Relaxed structures from a DFT study of Pd on Si's site in SiGe (F-43m)

They can include metastable forms and reference structures, such as a clean host or a free molecule. Learned potentials proposed many of the starting structures, and made any amorphous part.

A periodic cell (Ge108PdSi107, charge -2), relaxed in HSE06:
216
Lattice="-0.0001 0 -16.6403 16.6402 0 0.0001 0 -16.6402 0" pbc="T T T"
Ge 8.323 -13.866 -16.638
Ge 13.808 -13.808 -16.637
Ge 5.548 -11.09 -16.638
Ge 11.078 -11.078 -16.638
Ge 8.336 -8.336 -16.638
Ge 13.866 -8.323 -16.638
Ge 5.605 -5.605 -16.637
Ge 11.09 -5.548 -16.638
Si 1.341 -15.28 -15.34
Si 6.939 -15.259 -15.251
Si 12.477 -15.249 -15.252
Si 4.154 -12.474 -15.251
Si 9.708 -12.481 -15.25
Si 15.249 -12.477 -15.252
Si 6.932 -9.705 -15.25
Si 12.481 -9.708 -15.25
Si 4.165 -6.936 -15.252
Si 9.705 -6.932 -15.25
Si 15.259 -6.939 -15.251
Si 6.936 -4.165 -15.252
Si 12.474 -4.154 -15.251
Si 1.433 -4.134 -15.339
Si 4.134 -1.433 -15.34
Si 15.28 -1.341 -15.34
Si 1.387 -9.707 -15.249
Si 9.707 -1.387 -15.249
Ge 0.019 -2.754 -13.952
Ge 2.754 -0.019 -13.952
Ge 0.014 -13.88 -13.893
Ge 5.542 -13.871 -13.872
Ge 11.092 -13.87 -13.86
Ge 2.774 -11.09 -13.857
Ge 8.317 -11.097 -13.866
Ge 13.87 -11.092 -13.86
Ge 0 -8.323 -13.857
Ge 5.543 -8.322 -13.86
Ge 11.097 -8.317 -13.866
Ge 2.759 -5.534 -13.893
Ge 8.322 -5.543 -13.86
Ge 13.871 -5.542 -13.872
Ge 5.534 -2.759 -13.893
Ge 11.09 -2.774 -13.857
Ge 8.323 0 -13.857
Ge 13.88 -0.014 -13.893
Si 4.134 -15.279 -12.525
Si 9.71 -15.255 -12.469
Si 15.259 -15.259 -12.502
Si 1.38 -12.488 -12.486
Si 6.928 -12.486 -12.481
Si 12.484 -12.484 -12.477
Si 4.158 -9.704 -12.469
Si 9.707 -9.707 -12.483
Si 15.255 -9.71 -12.469
Si 1.394 -6.926 -12.486
Si 6.929 -6.929 -12.477
Si 12.486 -6.928 -12.481
Si 4.154 -4.154 -12.502
Si 9.704 -4.158 -12.469
Si 15.279 -4.134 -12.525
Si 1.387 -1.387 -12.522
Si 6.926 -1.394 -12.486
Si 12.488 -1.38 -12.486
Ge 2.77 -13.885 -11.111
Ge 8.314 -13.87 -11.09
Ge 13.878 -13.877 -11.1
Ge 0.003 -11.103 -11.088
Ge 5.544 -11.099 -11.09
Ge 11.094 -11.094 -11.095
Ge 2.771 -8.311 -11.087
Ge 8.319 -8.319 -11.095
Ge 13.87 -8.314 -11.09
Ge 0.004 -5.528 -11.111
Ge 5.536 -5.536 -11.1
Ge 11.099 -5.544 -11.09
Ge 2.766 -2.766 -11.112
Ge 8.311 -2.771 -11.087
Ge 13.885 -2.77 -11.11
Ge 0.007 -0.007 -11.112
Ge 5.528 -0.004 -11.111
Ge 11.103 -0.003 -11.087
Si 1.387 -15.265 -9.708
Si 6.917 -15.259 -9.715
Si 12.496 -15.259 -9.701
Si 4.154 -12.496 -9.715
Si 9.707 -12.482 -9.708
Si 15.259 -12.496 -9.701
Si 1.387 -9.707 -9.708
Si 6.932 -9.707 -9.708
Si 12.482 -9.707 -9.708
Si 4.154 -6.917 -9.701
Si 9.707 -6.932 -9.708
Si 15.259 -6.917 -9.715
Si 6.917 -4.154 -9.7
Si 12.496 -4.154 -9.715
Si 1.387 -4.148 -9.708
Si 4.148 -1.387 -9.708
Si 9.707 -1.387 -9.708
Si 15.266 -1.387 -9.708
Ge 0.004 -13.885 -8.305
Ge 5.536 -13.878 -8.316
Ge 11.099 -13.87 -8.326
Ge 2.771 -11.102 -8.328
Ge 8.319 -11.094 -8.32
Ge 13.87 -11.099 -8.326
Ge 0.003 -8.311 -8.328
Ge 5.544 -8.314 -8.326
Ge 11.094 -8.319 -8.32
Ge 2.77 -5.528 -8.305
Ge 8.314 -5.544 -8.326
Ge 13.878 -5.536 -8.315
Ge 0.007 -2.766 -8.304
Ge 5.528 -2.77 -8.305
Ge 11.102 -2.771 -8.328
Ge 2.766 -0.007 -8.304
Ge 8.311 -0.003 -8.328
Ge 13.885 -0.004 -8.305
Si 4.154 -15.259 -6.914
Si 9.704 -15.255 -6.947
Si 15.279 -15.279 -6.891
Si 1.394 -12.487 -6.93
Si 6.929 -12.484 -6.939
Si 12.486 -12.485 -6.935
Si 4.158 -9.71 -6.946
Si 9.707 -9.707 -6.933
Si 15.255 -9.704 -6.946
Si 1.38 -6.926 -6.93
Si 6.928 -6.928 -6.935
Si 12.484 -6.929 -6.939
Si 9.71 -4.158 -6.946
Si 15.259 -4.154 -6.914
Si 4.134 -4.134 -6.891
Si 1.387 -1.387 -6.893
Si 6.926 -1.38 -6.93
Si 12.487 -1.394 -6.93
Ge 8.322 -13.87 -5.556
Ge 0 -11.09 -5.559
Ge 5.543 -11.092 -5.555
Ge 2.774 -8.323 -5.558
Ge 13.87 -8.322 -5.555
Ge 11.092 -5.543 -5.555
Ge 8.323 -2.773 -5.558
Ge 11.09 0 -5.559
Ge 2.759 -13.879 -5.523
Ge 13.871 -13.871 -5.543
Ge 11.097 -11.097 -5.55
Ge 8.317 -8.316 -5.55
Ge 0.015 -5.534 -5.522
Ge 5.542 -5.542 -5.543
Ge 2.754 -2.754 -5.464
Ge 13.879 -2.759 -5.523
Ge 0.019 -0.019 -5.464
Ge 5.534 -0.014 -5.523
Si 12.474 -15.259 -4.165
Si 6.936 -15.249 -4.164
Si 4.165 -12.477 -4.164
Si 9.705 -12.481 -4.166
Si 15.259 -12.474 -4.165
Si 1.387 -9.707 -4.167
Si 6.932 -9.708 -4.166
Si 12.481 -9.705 -4.166
Si 4.154 -6.939 -4.164
Si 9.708 -6.932 -4.165
Si 15.249 -6.936 -4.164
Si 6.939 -4.154 -4.164
Si 12.478 -4.165 -4.164
Si 9.707 -1.387 -4.167
Si 1.433 -15.279 -4.076
Si 1.34 -4.133 -4.075
Si 15.279 -1.432 -4.076
Si 4.134 -1.34 -4.076
Ge 13.861 -16.631 -2.773
Ge 11.09 -13.865 -2.777
Ge 16.631 -13.861 -2.773
Ge 5.606 -13.808 -2.779
Ge 2.773 -11.093 -2.777
Ge 8.336 -11.078 -2.778
Ge 13.866 -11.09 -2.777
Ge 0.001 -8.321 -2.777
Ge 5.548 -8.323 -2.777
Ge 11.078 -8.335 -2.778
Ge 2.783 -5.551 -2.772
Ge 13.808 -5.605 -2.778
Ge 8.323 -5.548 -2.777
Ge 5.551 -2.782 -2.772
Ge 11.093 -2.773 -2.776
Ge 8.321 0 -2.776
Ge 2.832 -16.58 -2.602
Ge 16.58 -2.832 -2.601
Si 9.707 -15.254 -1.388
Si 4.248 -15.165 -1.388
Si 15.165 -15.165 -1.388
Si 1.387 -12.479 -1.388
Si 6.968 -12.446 -1.384
Si 12.446 -12.446 -1.391
Si 4.159 -9.707 -1.388
Si 9.707 -9.707 -1.388
Si 15.254 -9.707 -1.388
Si 6.968 -6.968 -1.391
Si 12.446 -6.968 -1.384
Si 1.387 -6.934 -1.388
Si 4.248 -4.248 -1.386
Si 9.707 -4.159 -1.388
Si 15.166 -4.248 -1.388
Pd 1.387 -1.386 -1.388
Si 6.934 -1.387 -1.388
Si 12.479 -1.387 -1.388
Ge 16.581 -16.581 -0.175
Ge 2.832 -2.832 -0.173
Ge 5.552 -16.631 -0.003
Ge 2.783 -13.862 -0.003
Ge 0.001 -11.093 0.001
Ge 2.773 -8.321 0.001
Ge 16.631 -5.552 -0.002
Ge 8.321 -2.773 0.001
Ge 13.862 -2.783 -0.003
Ge 11.093 0 0.001
